Relaxed crystal structures

HoB (Cmcm), relaxed in r2SCAN+D4:
{"group": "Cmcm", "cell": {"a": 3.51, "b": 12.727, "c": 3.164}, "sites": [["Ho", "4c", 0, 0.1257, 0.25], ["B", "4c", 0, 0.4761, 0.25]]}

HoB (R-3m), relaxed in r2SCAN+D4:
{"group": "R-3m", "cell": {"a": 3.295, "c": 21.051}, "sites": [["Ho", "6c", 0, 0, 0.0881], ["B", "6c", 0, 0, 0.3327]]}
